Relaxed structures: amorphous Si50Na35Li15 oxide

A learned potential made each cell by melting and quenching, and DFT then relaxed it at 0 K.

A cell of the glass, with its volume free (Li7Na15O55Si22), relaxed in r2SCAN+rVV10:
99
Lattice="11.0276 0 0 0 11.0276 0 0 0 11.0276" pbc="T T T"
O 3.495 2.325 0.192
Si 3.661 6.214 0.325
O 7.331 10.651 0.276
O 0.183 7.98 0.365
Si 2.465 3.53 0.579
O 9.469 5.176 0.688
Si 6.192 0.795 0.773
Si 1.619 8.377 0.861
Na 9.371 9.432 0.92
O 5.063 5.919 0.957
O 10.757 0.088 1.058
Li 6.834 3.774 1.118
Na 9.197 1.748 1.285
O 2.621 7.109 1.268
O 6.999 1.964 1.465
Na 7.267 6.241 1.536
O 5.061 0.104 1.627
Na 11.018 4.124 1.973
O 2.292 3.823 2.113
Na 10.124 6.902 2.138
O 1.485 9.341 2.188
Si 0.704 10.847 2.283
O 1.858 0.895 2.398
Li 3.536 0.128 2.642
O 7.295 4.442 2.848
O 8.946 8.862 3.06
Na 5.823 9.578 3.06
O 9.585 2.89 3.208
Li 2.504 2.354 3.349
Na 5.84 2.413 3.416
Na 2.506 5.851 3.426
O 0.308 5.702 3.584
O 10.891 10.702 3.72
Si 8.39 3.802 3.795
Si 9.616 9.739 4.177
Li 10.03 1.427 4.27
O 3.863 10.033 4.253
O 3.91 1.681 4.372
Na 1.909 9.058 4.516
O 6.08 0.254 4.759
O 9.083 4.95 4.825
O 8.69 10.954 4.844
O 7.593 2.799 4.888
Si 10.707 5.164 4.917
Si 4.401 0.31 4.998
O 10.246 8.87 5.42
O 0.376 3.724 5.458
O 2.367 7.182 5.596
Si 7.32 11 5.739
O 10.951 6.066 6.265
O 7.136 9.524 6.377
O 0.312 1.375 6.541
Si 7.721 2.753 6.504
O 4.266 0.194 6.655
Si 10.897 2.926 6.751
Si 1.368 6.777 6.762
O 7.45 1.136 6.878
O 9.311 2.918 6.901
Si 10.27 8.763 7.032
Na 4.236 7.25 7.053
Na 8.252 5.671 7.176
O 6.906 3.799 7.312
O 0.599 8.066 7.531
O 1.827 10.601 7.547
O 8.931 8.051 7.626
Si 7.348 8.582 7.69
O 10.238 10.273 7.68
Si 0.421 0.304 7.756
O 6.411 7.323 7.817
O 1.994 5.868 7.91
Si 3.397 10.77 7.904
O 0.46 3.406 8.225
Li 0.207 5.325 8.421
O 3.858 9.287 8.437
Li 3.072 4.655 8.765
O 4.408 3.316 8.933
O 7.261 9.65 8.942
Li 6.229 3.753 8.96
O 3.443 0.782 9.147
O 9.512 5.32 9.051
Na 7.815 0.956 9.173
O 0.283 1.062 9.204
Si 0.054 2.635 9.639
Si 4.313 2.024 9.822
Na 6.266 6.358 9.922
O 3.843 7.095 9.933
Na 9.716 7.31 9.965
Si 3.876 8.72 9.966
O 9.568 2.895 10.144
O 5.735 1.349 10.262
Si 8.928 4.547 10.34
O 7.32 4.374 10.368
Si 6.894 9.279 10.508
O 5.278 9.129 10.64
O 1.06 3.029 10.836
O 2.84 4.902 10.779
O 2.571 9.248 10.797
Na 1.882 0.525 10.976
O 7.7 8.004 10.999

A cell of the glass, with its volume free (Li6Na16O55Si22), relaxed in r2SCAN+rVV10:
99
Lattice="11.0955 0 0 0 11.0955 0 0 0 11.0955" pbc="T T T"
Si 0.515 7.486 0.05
O 7.756 5.921 0.082
O 10.046 7.101 0.078
O 10.561 2.408 0.331
Si 10.736 10.254 0.283
O 8.378 0.96 0.402
O 3.884 3.642 0.452
O 0.709 9.075 0.527
Na 5.917 1.363 0.557
O 3.633 6.221 0.565
Si 2.968 2.393 1.011
Si 8.934 6.356 1.059
Na 6.066 4.836 1.168
O 1.164 6.604 1.29
Si 9.635 1.43 1.374
Na 3.274 10.124 1.43
O 10.581 0.1 1.609
O 3.866 1.26 1.657
O 9.715 5.181 1.826
Si 2.687 6.476 1.845
Na 7.024 9.342 1.937
O 1.792 3.081 1.954
Li 10.765 3.651 2.051
O 8.434 7.504 2.151
O 3.093 7.896 2.472
O 9.372 2.275 2.664
O 2.802 5.294 2.944
O 5.008 9.548 2.864
Li 10.997 6.046 3.065
O 5.48 6.867 3.051
O 6.608 4.495 3.243
Si 1.974 3.933 3.341
Si 4.49 8.13 3.337
Na 8.759 4.232 3.62
Si 8.68 7.636 3.781
Na 4.758 0.434 3.853
O 0.542 4.342 3.906
O 8.184 9.187 4.042
Si 6.213 5.773 4.115
O 10.126 7.189 4.239
O 2.857 2.926 4.276
O 7.078 0.508 4.515
O 7.63 6.619 4.564
Na 6.511 2.8 4.671
O 4.025 8 4.898
Na 9.311 1.609 4.952
Si 7.456 10.192 5.139
O 5.458 5.518 5.476
O 6.189 9.329 5.722
Li 0.712 4.055 5.829
Si 3.101 2.783 5.873
O 8.293 3.788 5.917
Na 9.59 5.791 5.932
O 3.768 10.323 5.902
O 4.716 2.426 6.001
Si 4.643 8.935 6.08
O 8.503 10.346 6.401
O 2.489 1.406 6.545
O 10.852 2.438 6.456
O 2.525 4.037 6.647
Na 3.69 6.076 6.569
Na 6.641 6.959 6.788
Si 3.183 0.051 7.186
Na 0.217 0.323 7.433
O 6.892 2.036 7.382
Si 7.848 3.394 7.382
Si 5.29 1.981 7.471
O 4.642 8.195 7.48
O 10.922 4.855 7.634
Si 10.613 3.271 7.789
O 4.634 0.558 7.9
Si 8.786 9.647 7.881
O 10.345 9.356 8.045
O 2.179 10.416 8.125
O 6.957 4.537 8.199
O 7.854 8.348 8.187
O 9.093 3.081 8.412
Li 2.466 3.376 8.478
O 4.77 3.071 8.563
Li 1.04 9.02 8.583
Na 5.894 9.841 8.657
Li 1.131 5.704 8.768
Na 9.768 7.228 8.913
O 8.266 10.871 8.937
O 0.499 2.559 8.956
Si 5.923 3.979 9.367
O 2.408 4.783 9.642
O 1.007 7.355 9.646
O 5.064 5.289 9.852
Na 6.566 7.243 9.87
O 0.133 0.196 10.197
Si 0.55 1.768 10.362
O 6.59 3.176 10.536
Si 8.059 10.702 10.544
Si 3.621 4.977 10.604
Na 8.706 3.804 10.672
O 2.082 1.824 10.847
O 6.594 10.203 10.899
O 9.263 9.679 11.03

A cell of the glass, with its volume free (Li7Na15O55Si22), relaxed in r2SCAN+rVV10:
99
Lattice="11.0142 0 0 0 11.0142 0 0 0 11.0142" pbc="T T T"
Na 7.841 8.016 0.135
O 6.735 6.093 0.152
O 4.11 6.649 0.532
O 0.743 10.625 0.484
O 9.372 0.403 0.607
Li 10.634 7.35 0.842
Si 7.846 0.332 1.069
Si 5.548 6.493 1.138
Na 7.737 4.383 1.394
Si 4.048 10.809 1.356
O 3.624 1.322 1.517
O 2.875 9.704 1.654
O 7.685 9.894 1.808
Na 2.464 7.133 1.85
O 5.982 7.927 1.911
Si 1.302 10.104 1.943
O 7.543 1.558 2.062
O 0.652 8.623 2.166
O 5.608 5.403 2.431
O 5.246 10.469 2.438
O 9.81 6.877 2.557
Si 6.364 9.296 2.595
Na 1.618 2.257 2.744
Na 5.11 2.161 3.112
O 1.196 0.082 3.18
Si 10.798 7.831 3.358
Si 8.19 1.863 3.579
O 8.539 3.411 3.579
O 1.287 4.228 3.744
O 3.379 6.003 3.738
Na 10.077 4.939 3.754
Si 4.9 5.352 3.898
Li 8.751 9.901 3.945
O 0.988 6.89 4.032
O 9.241 0.781 4.133
O 6.952 9.157 4.106
Si 1.893 5.564 4.301
O 10.277 8.945 4.384
O 6.792 1.595 4.464
Li 10.885 10.847 4.525
O 4.943 3.924 4.566
Na 2.8 10.596 4.834
O 5.61 6.426 4.941
O 4.607 9.475 5.231
Na 7.273 3.905 5.391
Si 6.125 9.375 5.533
Na 3.527 7.564 5.793
O 2.134 5.593 5.974
O 8.005 6.071 5.959
Si 6.708 1.214 6.057
Li 9.499 1.312 6.082
Li 0 8.83 6.128
O 1.89 9.028 6.203
O 6.946 10.613 6.237
O 10.506 5.41 6.271
Si 6.468 6.557 6.323
O 5.171 1.595 6.432
O 6.545 8.176 6.594
O 10.829 0.164 6.728
O 7.859 2.003 6.822
Na 4.258 4.002 6.842
Si 0.939 5.147 6.977
Si 9.287 6.296 6.975
O 3.219 0.073 7.285
O 1.2 3.577 7.297
O 9.722 7.79 7.26
Si 2.633 9.545 7.521
O 5.834 5.847 7.594
Si 4.326 1.161 7.79
Na 8.236 9.395 7.922
Si 0.347 0.085 8.225
O 3.675 8.545 8.193
O 8.815 5.485 8.314
O 0.922 5.913 8.425
Li 5.418 7.951 8.438
O 3.792 2.472 8.481
O 1.359 9.855 8.592
O 5.49 0.396 8.667
Si 0.751 2.969 8.74
O 10.146 3.19 8.826
O 1.082 1.421 8.852
Na 0.077 8.016 9.045
Na 7.987 1.765 9.086
O 10.098 10.84 9.255
Si 9.206 4.395 9.468
Li 6.639 5.264 9.452
O 6.554 9.106 9.534
Si 5.856 10.47 9.926
O 1.424 3.889 9.959
Si 0.821 5.453 10.045
O 7.909 3.787 10.108
O 10.245 5.226 10.442
Na 3.126 8.238 10.363
Na 3.334 2.552 10.61
O 6.893 0.441 10.781
O 9.891 8.792 10.831
Si 10.291 10.325 10.824
O 1.302 6.663 10.917
O 4.532 10.333 10.877

A cell of the glass, with its volume free (Li6Na16O55Si22), relaxed in r2SCAN+rVV10:
99
Lattice="11.0573 0 0 0 11.0573 0 0 0 11.0573" pbc="T T T"
O 9.25 0.707 0.123
O 0.694 10.203 0.181
Na 7.352 3.035 0.308
Li 3.698 7.765 0.431
Li 3.007 10.596 0.473
Si 1.083 8.691 0.767
Si 2.53 2.304 0.965
O 5.604 1.47 1.093
O 0.127 4.528 1.156
Na 4.442 4.736 1.153
O 2.426 6.027 1.343
O 5.245 7.749 1.419
O 2.552 8.9 1.374
O 8.003 7.957 1.472
O 6.542 10.166 1.451
O 2.637 0.916 1.697
O 6.592 4.622 1.717
Si 9.4 0.865 1.782
Si 6.483 8.6 1.835
Si 1.529 4.877 1.992
O 0.051 8.306 1.99
Si 6.415 0.601 2.147
O 2.42 3.518 2.061
O 7.874 1.302 2.232
O 10.44 1.913 2.265
O 9.525 10.38 2.288
Na 9.624 3.824 3.025
Li 4.659 7.277 3.131
Si 8.257 7.623 3.086
Si 10.527 9.378 3.089
Si 6.864 5.017 3.203
Na 1.839 7.533 3.214
Na 3.003 10.348 3.283
O 8.191 6.041 3.387
O 6.819 8.399 3.477
O 5.74 0.463 3.602
Na 1.053 1.309 3.567
O 1.142 5.211 3.556
O 9.465 8.338 3.877
O 0.628 10.047 3.91
O 5.611 5.794 3.981
O 7.316 3.766 4.151
O 3.852 8.419 4.431
O 2.229 3.13 4.858
Si 1.026 4.209 4.891
O 10.625 3.61 4.992
O 3.746 1.056 5.123
Li 5.791 8.946 5.056
Si 5.346 0.729 5.195
O 1.579 7.604 5.506
Si 5.53 6.062 5.646
Si 7.031 3.417 5.733
Si 3.229 7.761 5.743
O 6.129 2.05 5.807
Si 2.643 1.97 5.989
O 3.923 6.278 5.969
O 6.344 7.347 6.101
Na 0.651 10.065 6.133
O 5.716 10.528 6.085
Li 9.6 4.675 6.22
O 1.289 5.147 6.221
Na 8.575 8.168 6.17
O 1.34 1.092 6.276
Na 10.039 1.7 6.32
O 5.999 4.626 6.276
Si 0.715 6.639 6.549
O 8.316 3.361 6.625
O 10.196 6.621 6.637
O 9.505 10.251 6.659
O 3.357 8.579 7.158
O 3.293 2.619 7.304
Na 5.633 8.869 7.811
Na 5.209 3.392 8.002
O 1.375 7.09 7.983
Na 6.497 0.694 8.063
Na 2.266 4.432 8.096
Si 8.942 10.321 8.133
Si 2.47 8.204 8.532
O 8.896 0.912 8.619
Na 2.484 0.958 8.635
O 7.548 9.696 8.572
O 1.67 9.66 8.734
Na 10.459 6.736 9.181
O 10.035 9.545 9.195
O 0.238 0.727 9.343
O 3.383 7.569 9.645
Si 0.412 10.165 9.649
O 6.004 2.231 9.677
O 0.779 4.852 9.687
Si 9.869 1.397 9.834
O 4.109 0.299 10.153
O 9.959 2.998 10.161
Li 1.844 6.298 10.503
Si 4.899 1.597 10.643
O 0.749 7.772 10.574
Si 0.28 3.768 10.728
Na 8.386 9.567 10.868
O 1.283 2.517 10.981
O 3.794 2.787 11.055

A cell of the glass, with its volume free (Li7Na15O55Si22), relaxed in r2SCAN+rVV10:
99
Lattice="11.0269 0 0 0 11.0269 0 0 0 11.0269" pbc="T T T"
O 9.591 2.069 0.001
Na 1.992 5.089 0.204
O 0.002 6.54 0.18
Si 2.895 9.327 0.293
Si 10.908 2.791 0.445
Si 9.819 5.559 0.572
Si 4.724 7.081 0.61
Na 5.067 4.034 0.818
O 2.911 10.898 0.813
Si 4.116 0.924 0.915
O 6.349 6.883 0.856
O 4.312 8.647 0.946
O 1.563 8.825 1.017
O 3.44 2.373 1.237
O 10.563 4.212 1.276
O 3.829 6.034 1.357
Na 7.98 2.832 1.529
O 0.802 1.967 1.554
O 8.794 6.184 1.695
Li 0.902 7.288 1.653
Si 7.203 6.18 2.109
O 4.929 0.563 2.319
Si 2.18 2.406 2.309
Na 1.011 10.587 2.387
O 6.654 4.76 2.535
Na 5.687 9.369 2.665
O 2.208 3.81 3.025
Li 0.333 4.33 3.199
O 7.059 7.436 3.215
O 2.502 1.126 3.339
O 8.527 2.112 3.436
Na 3.139 5.939 3.354
O 1.04 6.693 3.382
Si 4.074 0.709 3.755
O 8.745 9.35 3.979
Na 6.691 3.1 4.334
Li 3.601 3.453 4.344
O 0.238 9.121 4.332
O 4.056 10.164 4.258
Si 9.646 2.051 4.526
O 10.952 2.99 4.536
Si 7.836 8.089 4.47
Si 0.996 7.685 4.607
O 10.265 0.463 4.688
O 4.616 1.865 4.693
Si 9.962 9.928 4.909
O 8.731 6.943 5.181
O 2.46 8.191 5.164
O 3.472 4.984 5.299
O 6.761 8.807 5.444
Si 3.265 9.572 5.609
Na 1.183 1.408 5.696
O 0.273 6.83 5.843
O 5.522 6.683 5.94
O 8.873 2.312 5.999
Na 1.285 4.488 5.954
Si 4.575 5.422 6.331
Si 9.777 6.428 6.299
O 2.487 10.772 6.263
O 9.662 9.537 6.449
O 9.614 4.84 6.461
O 5.624 4.145 6.561
Si 5.803 8.158 6.599
O 4.392 8.992 6.644
Na 3.876 1.749 7.019
Si 9.22 3.4 7.124
O 1.819 2.535 7.654
O 3.86 5.88 7.743
O 9.524 7.175 7.722
Na 1.867 7.068 7.87
Si 10.019 8.81 7.904
O 7.866 3.594 8.001
Si 6.259 3.743 8.018
O 6.361 8.245 8.08
O 10.319 2.881 8.18
O 0.544 8.815 8.204
O 0.862 5.014 8.316
Na 1.904 10.599 8.388
O 5.546 2.362 8.45
Si 0.869 3.428 8.585
Li 7.363 9.753 8.749
Li 4.571 8.635 8.944
O 5.997 5.046 8.953
O 9.162 9.384 9.114
Si 4.422 5.487 9.244
Li 10.496 5.906 9.203
O 7.14 0.437 9.251
Na 9.293 0.66 9.355
Na 7.517 6.746 9.443
O 3.012 9.254 9.74
Si 6.213 1.579 9.809
Li 8.447 3.387 10.016
O 3.645 4.391 10.009
O 4.586 6.946 9.994
O 0.896 3.146 10.231
O 9.04 5.15 10.261
Na 11.02 8.669 10.468
O 4.949 0.874 10.603
O 6.77 2.772 10.709

A cell of the glass, with its volume free (Li7Na15O55Si22), relaxed in r2SCAN+rVV10:
99
Lattice="10.9576 0 0 0 10.9576 0 0 0 10.9576" pbc="T T T"
Na 7.457 2.09 0.431
Li 4.445 3.041 0.398
O 8.956 6.335 0.522
O 9.912 9.488 0.477
Si 8.38 9.898 0.518
O 0.282 4.975 0.555
Si 1.921 4.881 0.713
O 5.344 1.294 0.812
O 2.597 3.477 0.753
Li 0.776 9.51 0.912
Na 0.848 2.054 1.09
O 4.342 9.84 1.275
O 8.231 0.248 1.632
O 6.939 3.986 1.626
Na 9.196 4.271 1.658
O 7.5 8.944 1.654
Si 4.828 0.324 1.939
Na 5.675 7.694 1.87
O 1.354 10.874 1.963
O 2.093 5.775 2.09
O 4.756 5.528 2.208
Na 9.498 7.72 2.315
O 10.193 2.666 2.744
Si 6.108 4.699 2.734
Si 7.543 10.185 2.778
O 3.661 0.928 2.904
Na 10.232 0.362 3.016
Si 3.387 5.871 3.024
O 6.021 10.792 3.058
Si 2.218 0.162 3.283
O 6.903 5.894 3.521
O 3.492 7.356 3.63
O 0.837 8.048 3.82
O 5.503 3.644 3.868
O 2.927 9.786 4.003
O 8.44 9.828 4.011
O 3.165 4.802 4.241
O 9.425 6.453 4.216
Na 7.018 1.912 4.305
Si 9.72 2.859 4.25
Si 2.309 8.322 4.308
O 1.359 0.866 4.425
O 8.469 3.983 4.355
Na 0.582 5.783 4.436
Si 8.161 5.586 4.563
O 9.184 1.578 5.031
Si 4.395 4.04 4.994
O 0.029 3.557 5.106
Na 9.861 8.408 5.128
Na 4.823 10.572 5.096
Li 1.841 2.38 5.216
O 3.704 2.735 5.674
O 2.477 8.072 5.937
Na 10.803 0.365 6.002
O 5.015 5.033 6.097
O 7.56 5.902 6.053
O 5.934 1.441 6.16
Si 0.195 3.782 6.714
Si 4.593 1.903 6.846
O 0.91 5.181 6.888
Si 6.339 5.454 7.044
O 3.755 0.548 7.242
O 1.139 2.495 7.19
O 0.023 8.228 7.167
Na 8.049 1.789 7.26
Si 1.611 8.341 7.279
O 9.738 3.574 7.552
Li 10.675 6.403 7.627
O 6.832 4.066 7.752
Na 3.041 5.048 7.805
O 2.004 9.784 7.92
O 4.499 2.954 8.089
O 5.86 6.538 8.089
O 10.5 0.621 8.214
O 2.209 7.303 8.43
Si 2.985 10.897 8.53
Si 0.659 1.67 8.579
Si 5.944 3.267 8.911
Na 6.563 8.368 9.078
Na 10.098 9.595 9.096
O 2.036 1.044 9.244
O 6.612 1.857 9.177
Si 9.806 3.794 9.205
O 10.16 5.424 9.203
O 0.168 2.859 9.607
O 4.085 10.274 9.587
Li 5.064 6.113 9.802
Si 1.912 7.291 10.024
Li 6.038 0.39 10.064
O 5.555 4.259 10.116
O 7.581 10.069 10.116
O 8.653 3.579 10.238
O 0.329 7.358 10.378
O 2.556 5.871 10.479
O 4.958 7.881 10.592
Si 10.296 6.077 10.708
O 2.437 8.627 10.807
Si 4.019 9.133 10.807
Li 7.325 4.783 10.876
